Relaxed structures: Pnma SrIn2O4(101) on R-3m RbLuO2(10-14)

1 cell of SrIn2O4(101) on 2 of RbLuO2(10-14), with [010] along [1-210]; the film is strained by +2.8% and −0.6% in the plane and −0.7% along its normal. The learned potential PET-MAD placed the film on the substrate, for up to three pairs of terminations. DFT then relaxed up to 6 Å on each side of the interface, with the rest of the substrate held and the rest of the film rigid, and the same atoms of each slab alone.

The interface (24 In, 16 Lu, 80 O, 16 Rb and 12 Sr atoms), relaxed in r2SCAN+rVV10:
148
Lattice="3.3664 0 0 0 15.0524 0 0 0 56" pbc="T T F"
Rb 1.688 4.44 6.859
Rb 1.688 11.966 6.859
O 3.365 6.816 7.192
O 3.365 14.342 7.192
Lu 1.682 0.636 7.483
Lu 1.682 8.162 7.483
O 0.001 2.181 7.581
O 0.001 9.707 7.581
O 1.683 0.789 9.609
O 1.683 8.315 9.609
Lu 3.366 2.297 9.803
Rb 0.002 5.937 9.793
Lu 3.366 9.823 9.803
Rb 0.002 13.463 9.793
O 1.683 3.724 10.084
O 1.683 11.25 10.084
O 0 2.307 12.081
O 0 9.833 12.081
Lu 1.683 3.76 12.34
Rb 1.683 7.523 12.34
Lu 1.683 11.287 12.34
Rb 1.683 15.05 12.34
O 0 5.214 12.598
O 0 12.74 12.598
O 1.683 3.813 14.578
O 1.683 11.339 14.578
Rb 0 1.503 14.836
Lu 0 5.266 14.836
Rb 0 9.029 14.836
Lu 0 12.792 14.836
O 1.683 6.72 15.094
O 1.683 14.246 15.094
O 0 5.318 17.074
O 0 12.845 17.074
Rb 1.683 3.009 17.333
Lu 1.683 6.772 17.333
Rb 1.683 10.535 17.333
Lu 1.683 14.298 17.333
O 0 0.699 17.591
O 0 8.225 17.591
O 1.683 6.824 19.571
O 1.683 14.35 19.571
Lu 0 0.751 19.829
Rb 0 4.515 19.829
Lu 0 8.278 19.829
Rb 0 12.041 19.829
O 1.683 2.205 20.087
O 1.683 9.731 20.087
O 0.012 8.395 22.003
O 0 0.77 22.077
Rb 1.689 5.873 22.272
Lu 1.7 9.811 22.273
Lu 1.681 2.199 22.381
Rb 1.691 13.646 22.481
O 0.022 11.267 22.615
O 3.364 3.643 22.653
Rb 0.022 7.48 24.461
O 1.718 9.802 24.547
O 1.679 2.235 24.623
Lu 0.04 11.197 24.813
Lu 3.359 3.656 24.911
O 1.676 5.13 24.902
Rb 0 0.069 25.388
O 1.725 12.641 25.373
O 3.338 7.1 26.934
In 1.667 5.638 26.971
O 0.083 10.861 26.99
O 3.347 4.108 27.221
Sr 1.653 8.868 27.435
In 1.822 12.149 27.498
O 3.025 14.024 28.109
In 1.454 0.158 28.922
O 1.622 5.96 29.065
O 3.207 1.53 29.329
Sr 1.549 3.562 29.344
O 3.291 8.834 29.315
O 1.585 11.627 29.494
In 3.297 6.766 30.085
In 1.59 9.668 30.522
Sr 3.252 12.718 30.899
O 1.52 14.745 30.949
O 3.27 4.815 31.207
O 1.594 7.618 31.349
In 3.232 1.077 31.644
O 3.27 10.203 31.754
O 1.559 2.36 31.944
In 1.577 4.482 32.596
O 1.579 12.36 32.799
Sr 3.26 7.921 33.186
O 3.261 0.219 33.644
In 3.261 11.1 33.662
O 1.577 6.144 33.926
O 3.261 3.834 33.978
In 1.579 13.931 34.244
O 1.577 9.759 34.259
Sr 1.576 2.057 34.718
O 3.261 12.672 35.105
In 3.261 5.493 35.307
O 3.261 7.585 35.891
O 1.578 14.851 36.208
In 1.578 8.918 36.275
O 3.26 2.401 36.606
O 1.578 5.108 36.729
O 3.261 10.286 36.915
Sr 1.577 12.22 36.971
In 3.261 0.386 37.456
In 1.578 3.249 37.872
Sr 3.262 6.466 38.356
O 1.577 8.4 38.41
O 3.261 13.577 38.595
O 1.578 1.234 38.72
O 3.261 3.837 39.12
In 3.26 9.766 39.05
O 1.578 11.1 39.436
In 1.577 13.191 40.018
O 1.579 6.016 40.22
Sr 3.26 1.577 40.607
In 3.261 4.756 41.083
O 3.261 8.928 41.065
O 1.577 14.852 41.348
O 3.261 12.542 41.399
O 1.577 3.415 41.681
In 1.579 7.587 41.666
Sr 1.576 10.765 42.14
O 3.261 6.328 42.527
In 3.261 14.202 42.729
O 3.261 1.241 43.313
O 1.579 8.413 43.638
In 1.578 2.515 43.679
O 3.261 11.022 43.967
O 1.578 13.814 44.12
O 3.262 3.934 44.297
Sr 1.577 5.872 44.291
In 3.263 9.059 44.881
In 1.58 11.868 45.263
O 1.578 2.154 45.94
O 3.261 7.034 45.944
Sr 3.264 15.043 45.99
O 1.579 9.792 46.113
O 3.264 12.513 46.336
In 3.261 3.521 46.372
O 1.578 4.761 46.937
In 1.577 6.867 47.316
O 1.581 14.458 47.774
Sr 3.262 9.948 48.283
In 3.262 13.125 48.387
O 1.58 8.234 48.69
O 1.578 11.83 48.898

The strained slab of Pnma SrIn2O4(101) alone (24 In, 48 O and 12 Sr atoms), relaxed in r2SCAN+rVV10:
84
Lattice="3.3664 0 0 0 15.0524 0 0 0 35.84" pbc="T T F"
O 3.353 6.97 6.711
O 3.356 10.568 6.894
In 1.67 5.673 7.215
Sr 1.672 8.855 7.32
O 3.352 4.35 7.821
In 3.353 11.931 8.273
O 3.353 14.023 8.646
In 1.67 0.219 9.197
O 1.669 6.278 9.254
O 3.353 9.003 9.473
O 3.353 1.591 9.618
Sr 1.669 3.731 9.601
O 1.67 11.749 9.642
In 3.353 6.926 10.32
In 1.67 9.747 10.71
Sr 3.354 12.934 11.284
O 1.67 14.862 11.271
O 3.353 4.995 11.468
O 1.67 7.78 11.614
In 3.353 1.229 11.887
O 3.353 10.392 11.947
O 1.67 2.503 12.22
In 1.669 4.611 12.853
O 1.671 12.488 13.055
Sr 3.353 8.049 13.442
O 3.354 0.347 13.9
In 3.353 11.229 13.918
O 3.353 3.962 14.234
O 1.67 6.272 14.183
O 1.669 9.887 14.516
In 1.671 14.059 14.501
Sr 1.669 2.185 14.975
O 3.353 12.801 15.362
In 3.354 5.622 15.563
O 3.353 7.713 16.148
In 1.67 9.046 16.531
O 1.671 14.979 16.464
O 3.353 2.529 16.862
O 1.67 5.236 16.986
O 3.354 10.415 17.171
Sr 1.669 12.349 17.227
In 3.354 0.514 17.712
In 1.67 3.378 18.128
Sr 3.355 6.594 18.612
O 1.67 8.529 18.667
O 3.353 13.705 18.851
O 1.67 1.362 18.976
In 3.353 9.895 19.307
O 3.354 3.965 19.377
O 1.671 11.228 19.692
In 1.669 13.319 20.274
O 1.671 6.144 20.477
Sr 3.353 1.705 20.864
In 3.353 4.885 21.34
O 3.354 9.056 21.322
O 1.67 14.98 21.605
O 3.353 12.67 21.656
O 1.669 3.543 21.937
In 1.671 7.715 21.922
Sr 1.669 10.893 22.396
O 3.353 6.457 22.783
In 3.354 14.33 22.985
O 3.353 1.369 23.569
In 1.67 2.643 23.936
O 1.671 8.541 23.894
O 3.354 11.15 24.223
O 1.671 13.942 24.376
Sr 1.67 6 24.547
O 3.354 4.062 24.554
In 3.355 9.187 25.137
In 1.672 11.996 25.519
Sr 3.356 0.119 26.247
O 1.67 2.282 26.196
O 3.354 7.163 26.2
O 1.671 9.92 26.37
In 3.353 3.649 26.629
O 3.356 12.641 26.592
O 1.67 4.889 27.194
In 1.669 6.995 27.572
O 1.673 14.587 28.031
Sr 3.354 10.076 28.54
In 3.355 13.254 28.643
O 1.673 8.362 28.946
O 1.671 11.958 29.154
